Relaxed structures: In0.5625Ga0.4375As0.0625P0.9375/Al0.875Ga0.125As on Al0.875Ga0.125As(001)

Each layer is strained to the substrate's lattice, and an alloy is one quasirandom cell.

Bulk In0.5625Ga0.4375As0.0625P0.9375, strained in its (001) plane (1 As, 7 Ga, 9 In and 15 P atoms), relaxed in r2SCAN+rVV10:
32
Lattice="8.0101 0 0 0 8.0101 0 0 0 11.4676" pbc="T T T"
Ga 4.046 4.042 0.667
In 7.976 4.042 0.666
Ga 4.047 7.975 0.681
In 7.967 7.971 0.676
P 2.111 0.001 2.032
P 2.106 4.004 2.003
P 5.91 4.114 2.124
P 5.894 7.901 2.149
In 5.955 2.013 3.548
Ga 5.95 5.997 3.546
In 2.066 2.021 3.554
In 2.057 5.99 3.551
P 7.895 6.014 4.883
P 0.001 1.987 5.001
P 4.121 5.918 5.034
P 4.018 2.099 5.153
Ga 4.085 4.044 6.481
In 7.927 4.038 6.46
In 4.039 7.977 6.506
In 7.965 7.968 6.501
As 2.1 4.11 7.881
P 5.901 4.007 8.001
P 2.007 7.902 7.973
P 5.988 0.004 8.084
Ga 5.96 5.998 9.346
In 2.055 1.982 9.382
Ga 5.953 2.017 9.359
Ga 2.052 6.027 9.37
P 8.006 6 10.567
P 7.894 2.008 10.677
P 4.016 6.014 10.758
P 4.122 2 10.869

A superlattice of the two layers (21 Al, 25 As, 13 Ga, 14 In and 23 P atoms), relaxed in r2SCAN:
96
Lattice="8.0101 0 0 0 8.0101 0 0 0 34.2022" pbc="T T T"
Ga 4.025 4.023 0.667
In 7.99 4.022 0.66
Ga 4.018 7.988 0.678
In 7.996 7.99 0.705
P 2.102 4.004 2.024
P 2.12 0 2.072
P 5.909 4.094 2.104
P 5.889 7.917 2.13
Ga 5.949 5.995 3.524
In 2.069 2.026 3.58
In 5.956 2.01 3.557
In 2.055 5.984 3.577
P 7.884 6.013 4.886
P 8.008 1.985 5.015
P 4.132 5.917 5.037
P 4.024 2.098 5.169
Ga 4.095 4.045 6.49
In 7.926 4.038 6.471
In 4.04 7.973 6.515
In 7.961 7.964 6.513
As 2.105 4.112 7.886
P 5.902 4.008 8.012
P 2.008 7.901 7.985
P 5.987 0.004 8.1
In 2.056 1.987 9.393
Ga 5.951 2.02 9.373
Ga 2.054 6.024 9.383
Ga 5.96 5.996 9.356
P 8.004 5.989 10.573
P 7.893 2.02 10.687
P 4.019 6.012 10.774
P 4.124 2.002 10.889
In 7.96 7.969 12.128
Ga 4.047 4.045 12.162
In 7.972 4.046 12.162
Ga 4.054 7.973 12.165
P 2.105 4.009 13.498
P 2.094 8.008 13.48
P 5.908 4.123 13.631
P 5.914 7.894 13.63
In 2.045 1.999 15.014
In 5.969 2.004 15.026
In 2.035 6.013 15.022
Ga 5.956 6.007 15.064
P 7.914 6.009 16.437
P 0.003 2.003 16.517
P 4.085 6.012 16.521
P 4.004 2.002 16.599
Ga 4.02 4.024 17.846
Al 7.991 4.022 17.78
Al 4.021 7.996 17.847
Al 7.99 7.995 17.784
As 1.982 4.026 19.212
As 6.027 4.008 19.247
As 1.985 7.989 19.207
As 6.022 8.008 19.245
Al 1.995 2.001 20.609
Al 6.013 2.002 20.648
Al 1.996 6.01 20.644
Al 6.014 6.009 20.654
As 3.995 2.002 22.041
As 0.009 2.004 22.052
As 0.003 6.008 22.065
As 4.002 6.008 22.055
Al 0.004 0.002 23.469
Al 4.002 0.002 23.466
Al 0.004 4.004 23.467
Al 4.002 4.004 23.465
As 2.002 0.001 24.884
As 6.01 0.006 24.877
As 2.001 4.004 24.881
As 6.01 4 24.874
Al 1.996 2.005 26.294
Al 6.016 2.005 26.296
Al 1.996 6.005 26.292
Ga 6.013 6.006 26.295
As 0.002 2.003 27.721
As 4.006 2.001 27.686
As 0.005 6.006 27.727
As 4 6.009 27.694
Al 0.003 0.004 29.142
Al 4.006 0.005 29.098
Al 0.002 4.001 29.144
Ga 4.006 4.002 29.101
As 2.031 0.009 30.536
As 5.984 0.003 30.525
As 2.026 3.995 30.545
As 5.987 4.001 30.536
Al 5.971 1.996 31.949
Al 2.047 6.01 31.938
Al 5.969 6.012 31.936
Al 2.05 1.998 31.978
As 0.002 6.019 33.237
As 8 1.989 33.275
As 4.009 6.009 33.416
As 4.029 1.998 33.456
